Relaxed crystal structures

Cr2WMoO8 (C2), relaxed in r2SCAN:
{"group": "C2", "cell": {"a": 6.556, "b": 10.798, "c": 4.762, "beta": 132.97}, "sites": [["Cr", "2a", 0, 0, 0], ["Cr", "2b", 0, 0.667, 0.5], ["W", "2a", 0, 0.4352, 0], ["Mo", "2b", 0, 0.2279, 0.5], ["O", "4c", 0.1933, 0.5365, 0.448], ["O", "4c", 0.1943, 0.1284, 0.952], ["O", "4c", 0.2343, 0.2882, 0.4358], ["O", "4c", 0.2443, 0.3782, 0.9503]]}

Mg2WMoO8 (C2), no spin, relaxed in r2SCAN:
{"group": "C2", "cell": {"a": 6.271, "b": 12.477, "c": 4.892, "beta": 130.48}, "sites": [["Mg", "2a", 0, 0, 0], ["Mg", "2b", 0, 0.6756, 0.5], ["W", "2a", 0, 0.4964, 0], ["Mo", "2b", 0, 0.1851, 0.5], ["O", "4c", 0.2313, 0.5493, 0.4759], ["O", "4c", 0.2351, 0.1298, 0.9718], ["O", "4c", 0.2289, 0.2653, 0.5059], ["O", "4c", 0.2317, 0.4132, 1.0118]]}

Cr2TaNbO8 (P2), relaxed in r2SCAN:
{"group": "P2", "cell": {"a": 5.481, "b": 5.479, "c": 5.485, "beta": 119.29}, "sites": [["Cr", "1c", 0.5, 0.665, 0], ["Cr", "1d", 0.5, 0.4189, 0.5], ["Nb", "1a", 0, 0.1861, 0], ["Ta", "1b", 0, 0.8989, 0.5], ["O", "2e", 0.2065, 0.1654, 0.4201], ["O", "2e", 0.2058, 0.917, 0.9186], ["O", "2e", 0.2905, 0.4169, 0.0815], ["O", "2e", 0.2904, 0.6656, 0.5808]]}

Cr2TaNbO8 (P2), relaxed in r2SCAN:
{"group": "P2", "cell": {"a": 4.583, "b": 5.574, "c": 5.003, "beta": 89.12}, "sites": [["Cr", "1c", 0.5, 0.665, 0], ["Cr", "1d", 0.5, 0.3658, 0.5], ["Nb", "1a", 0, 0.1931, 0], ["Ta", "1b", 0, 0.8404, 0.5], ["O", "2e", 0.2266, 0.1284, 0.6695], ["O", "2e", 0.2282, 0.8989, 0.17], ["O", "2e", 0.2721, 0.4, 0.1696], ["O", "2e", 0.2704, 0.6276, 0.6688]]}

Cr2ZrWO8 (P2), relaxed in r2SCAN:
{"group": "P2", "cell": {"a": 4.589, "b": 5.586, "c": 5.062, "beta": 89.32}, "sites": [["Cr", "1c", 0.5, 0.66, 0], ["Cr", "1d", 0.5, 0.3678, 0.5], ["Zr", "1a", 0, 0.1985, 0], ["W", "1b", 0, 0.8524, 0.5], ["O", "2e", 0.2318, 0.1203, 0.6519], ["O", "2e", 0.2238, 0.8863, 0.1846], ["O", "2e", 0.2883, 0.4068, 0.1754], ["O", "2e", 0.2579, 0.6345, 0.6652]]}

Cr2NbSbO8 (Imm2), relaxed in r2SCAN:
{"group": "Imm2", "cell": {"a": 6.558, "b": 6.558, "c": 6.055}, "sites": [["Cr", "2a", 0, 0, 0], ["Nb", "2a", 0, 0, 0.5159], ["Cr", "2b", 0.5, 0, 0.2491], ["Sb", "2b", 0.5, 0, 0.7558], ["O", "4c", 0.3036, 0, 1.0011], ["O", "4c", 0.3072, 0, 0.5023], ["O", "4d", 0, 0.1942, 0.2521], ["O", "4d", 0, 0.1979, 0.7464]]}

Cr2NbWO8 (C2), relaxed in r2SCAN:
{"group": "C2", "cell": {"a": 9.233, "b": 6.018, "c": 4.62, "beta": 91.56}, "sites": [["Nb", "2a", 0, 0.235, 0], ["W", "2a", 0, 0.7512, 0], ["Cr", "4c", 0.2534, 0.0042, 0.4966], ["O", "4c", 0.1503, 0.2541, 0.3059], ["O", "4c", 0.1494, 0.759, 0.2947], ["O", "4c", 0.104, 0.9966, 0.795], ["O", "4c", 0.0958, 0.5076, 0.806]]}
